Relaxed point defects in InAl3N4 (Pmn21)

Each is one defect in a periodic cell, named by the atoms that it adds and removes. Nearby atoms may have rearranged, and its site needn't be the most stable one. Unless it was free, the lattice is the bulk crystal's, which may come from another functional.

F in place of one N atom (Al24FIn8N31, charge +2), loosely relaxed in HSE06:
64
Lattice="6.4174 5.5467 -5.1781 6.4174 -5.5467 -5.1781 -6.4174 5.5467 -5.1781" pbc="T T T"
N 6.424 4.67 -13.37
Al 4.802 3.667 -12.934
Al 8.009 3.66 -12.928
N 6.411 1.122 -11.04
N 1.731 3.635 -11.04
N 4.678 3.627 -11.046
N 8.15 3.62 -11.047
N 1.736 9.164 -11.046
N 9.628 0.872 -10.772
N 3.212 6.424 -10.773
N 3.194 0.88 -10.74
Al 1.624 1.868 -10.585
Al 4.811 1.882 -10.359
Al 8.025 1.869 -10.358
Al 3.213 4.563 -10.359
In 6.421 4.623 -10.336
Al 1.61 7.417 -10.349
N 3.2 -1.142 -8.457
N -1.444 1.931 -8.461
N 4.946 1.939 -8.465
N 7.89 1.94 -8.47
F 1.429 1.976 -8.497
N 3.193 4.403 -8.457
N -1.473 7.474 -8.453
N 1.469 7.469 -8.459
N 9.623 -1.118 -8.449
N 6.407 -0.865 -8.167
N -0.003 4.671 -8.19
N 6.41 4.671 -8.168
Al 4.834 -1.903 -7.757
Al 8.013 -1.85 -7.769
In 9.604 0.913 -7.777
Al 6.446 1.01 -7.759
Al 8.016 3.677 -7.754
In 3.214 6.468 -7.774
Al -0.003 6.556 -7.756
In 3.414 0.779 -7.685
Al -0.175 0.884 -7.678
Al -1.601 3.679 -7.748
Al 4.814 3.683 -7.747
Al 1.601 3.88 -7.687
N 4.673 -1.927 -5.872
N 0.014 1.125 -5.863
N 6.41 1.135 -5.867
N -1.738 3.623 -5.865
N 1.729 3.611 -5.87
N 4.668 3.622 -5.866
N 6.416 -4.425 -5.849
N 3.2 0.876 -5.582
Al 4.798 -3.673 -5.177
Al 3.199 -1.02 -5.155
In 6.399 -0.887 -5.199
Al -1.62 1.879 -5.169
Al 4.819 1.89 -5.156
Al -3.217 4.54 -5.179
Al 3.213 4.558 -5.161
In 6.414 4.625 -5.202
In -0.018 4.652 -5.161
Al 1.608 1.875 -5.147
N 3.213 -1.131 -3.266
N -1.465 1.915 -3.287
N 1.473 1.929 -3.255
In 3.224 0.889 -2.612
Al -0.006 0.984 -2.589

F in place of one N atom (Al24FIn8N31, charge +1, atomic moments summing to 0.6 μB), relaxed in HSE06:
64
Lattice="6.4174 5.5467 -5.1781 6.4174 -5.5467 -5.1781 -6.4174 5.5467 -5.1781" pbc="T T T"
N 6.418 4.646 -13.368
Al 4.801 3.663 -12.929
Al 8.031 3.665 -12.933
N 1.738 3.657 -11.082
N 6.405 1.123 -11.026
N 4.675 3.618 -11.038
N 8.16 3.611 -11.044
N 1.737 9.159 -11.039
N 3.181 0.878 -10.772
N 9.628 0.869 -10.764
N 3.213 6.424 -10.77
Al 1.615 1.889 -10.601
Al 3.212 4.563 -10.361
Al 4.79 1.867 -10.336
Al 8.021 1.864 -10.346
In 6.423 4.61 -10.337
Al 1.612 7.414 -10.342
F 1.22 2.282 -8.747
N 3.232 -1.173 -8.455
N 9.628 -1.124 -8.46
N 7.878 1.919 -8.458
N 3.195 4.418 -8.459
N 1.471 7.464 -8.451
N -1.435 1.903 -8.444
N 4.91 1.899 -8.444
N -1.465 7.481 -8.446
N 6.414 -0.876 -8.174
N 6.406 4.649 -8.169
N -0.016 4.697 -8.177
Al 4.834 -1.894 -7.753
Al 8.016 -1.853 -7.79
In 9.611 0.904 -7.774
Al 6.407 0.993 -7.755
Al 4.8 3.648 -7.753
In 3.22 6.47 -7.768
In 3.194 0.836 -7.699
Al -0.094 0.882 -7.678
Al -1.595 3.663 -7.744
Al 8.01 3.657 -7.746
Al 1.593 3.86 -7.717
Al -0.007 6.564 -7.743
N 6.414 -4.437 -5.872
N 4.688 -1.944 -5.859
N 6.419 1.131 -5.86
N -1.737 3.619 -5.864
N 1.729 3.607 -5.882
N 4.671 3.612 -5.867
N 0.004 1.114 -5.843
N 3.239 0.846 -5.501
Al 4.811 -3.688 -5.166
In 6.408 -0.889 -5.192
Al -1.619 1.876 -5.163
Al 1.63 1.851 -5.167
Al 4.821 1.872 -5.154
Al -3.215 4.542 -5.165
Al 3.215 4.549 -5.17
In -0.016 4.645 -5.164
In 6.415 4.623 -5.198
Al 3.215 -1.03 -5.146
N 3.211 -1.171 -3.256
N -1.46 1.912 -3.282
N 1.472 1.922 -3.264
In 3.23 0.87 -2.648
Al -0.005 0.97 -2.601

F in place of one N atom (Al24FIn8N31), relaxed in HSE06:
64
Lattice="6.4174 5.5467 -5.1781 6.4174 -5.5467 -5.1781 -6.4174 5.5467 -5.1781" pbc="T T T"
N 6.412 4.61 -13.358
In 3.234 6.453 -12.957
Al 4.806 3.657 -12.93
Al 8.046 3.663 -12.941
N 1.762 3.692 -11.153
N 6.411 1.137 -11.019
N 4.677 3.61 -11.037
N 8.176 3.602 -11.047
N 1.742 9.16 -11.038
N 3.186 0.878 -10.808
N 9.646 0.874 -10.757
N 3.218 6.43 -10.773
Al 1.627 1.916 -10.648
Al 3.218 4.569 -10.374
In 0.016 4.659 -10.366
Al 4.781 1.86 -10.323
Al 8.033 1.862 -10.337
In 6.43 4.594 -10.341
Al 1.617 7.414 -10.345
F 1.125 2.544 -8.988
N 3.241 -1.171 -8.454
N 9.646 -1.119 -8.478
N 3.204 4.427 -8.466
N -1.456 7.483 -8.454
N 1.479 7.458 -8.452
N -1.37 1.876 -8.425
N 4.873 1.878 -8.434
N 7.881 1.901 -8.449
N 6.416 -0.876 -8.194
N 6.413 4.635 -8.173
N -0.017 4.722 -8.16
Al 4.831 -1.875 -7.753
Al 8.024 -1.842 -7.832
Al 6.38 0.987 -7.76
Al 4.8 3.631 -7.76
In 3.228 6.47 -7.764
Al 0.064 0.875 -7.662
In 2.988 0.896 -7.742
Al -1.573 3.647 -7.747
Al 8.016 3.644 -7.746
Al 1.6 3.827 -7.733
Al -0.004 6.574 -7.737
N 6.427 -4.446 -5.898
N 4.714 -1.949 -5.851
N 6.427 1.132 -5.864
N -1.734 3.615 -5.867
N 1.732 3.616 -5.88
N 4.68 3.612 -5.873
N -0.014 1.095 -5.8
N 3.253 0.835 -5.476
Al 4.847 -3.691 -5.154
Al 3.234 -1.027 -5.157
Al 1.637 1.836 -5.188
Al -1.615 1.873 -5.154
Al 4.817 1.86 -5.168
Al -3.209 4.547 -5.157
Al 3.225 4.549 -5.18
In -0.015 4.65 -5.18
In 6.424 4.627 -5.183
N 3.222 -1.202 -3.261
N -1.46 1.919 -3.273
N 1.479 1.921 -3.275
In 3.239 0.855 -2.688
Al 0 0.965 -2.619
